Relaxed crystal structures

CaPd2Al3 (P6/mmm), relaxed in r2SCAN:
{"group": "P6/mmm", "cell": {"a": 9.362, "c": 4.237}, "sites": [["Ca", "1a", 0, 0, 0], ["Ca", "2d", "1/3", "2/3", 0.5], ["Pd", "6l", 0.1833, 0.3666, 0], ["Al", "3f", 0.5, 0, 0], ["Al", "6k", 0.3036, 0, 0.5]]}

MgPd2In (Fm-3m), relaxed in PBE:
{"group": "Fm-3m", "cell": {"a": 6.491}, "sites": [["Mg", "4a", 0, 0, 0], ["In", "4b", 0.5, 0.5, 0.5], ["Pd", "8c", 0.25, 0.25, 0.25]]}

Mg2Pd4HgBi (P4/mmm), relaxed in r2SCAN:
{"group": "P4/mmm", "cell": {"a": 4.679, "c": 6.362}, "sites": [["Hg", "1a", 0, 0, 0], ["Bi", "1d", 0.5, 0.5, 0.5], ["Mg", "1b", 0, 0, 0.5], ["Mg", "1c", 0.5, 0.5, 0], ["Pd", "4i", 0, 0.5, 0.2453]]}

MgPd3HgIn (P3m1), relaxed in r2SCAN:
{"group": "P3m1", "cell": {"a": 4.573, "c": 5.594}, "sites": [["Mg", "1a", 0, 0, 0], ["In", "1b", "1/3", "2/3", 0.3427], ["Hg", "1c", "2/3", "1/3", 0.6913], ["Pd", "1a", 0, 0, 0.4942], ["Pd", "1b", "1/3", "2/3", 0.8524], ["Pd", "1c", "2/3", "1/3", 0.1863]]}

MgPd3HgIn (P4/nmm), relaxed in r2SCAN:
{"group": "P4/nmm", "origin": 1, "cell": {"a": 4.56, "c": 9.742}, "sites": [["Mg", "2c", 0, 0.5, 0.1662], ["In", "2c", 0, 0.5, 0.8366], ["Hg", "2c", 0, 0.5, 0.4969], ["Pd", "2a", 0, 0, 0], ["Pd", "4f", 0, 0, 0.3228]]}

MgPd3HgIn (P4mm), relaxed in r2SCAN:
{"group": "P4mm", "cell": {"a": 3.282, "c": 9.429}, "sites": [["Pd", "1a", 0, 0, 0], ["Pd", "1a", 0, 0, 0.3194], ["Pd", "1a", 0, 0, 0.647], ["Mg", "1b", 0.5, 0.5, 0.1534], ["In", "1b", 0.5, 0.5, 0.4846], ["Hg", "1b", 0.5, 0.5, 0.8274]]}
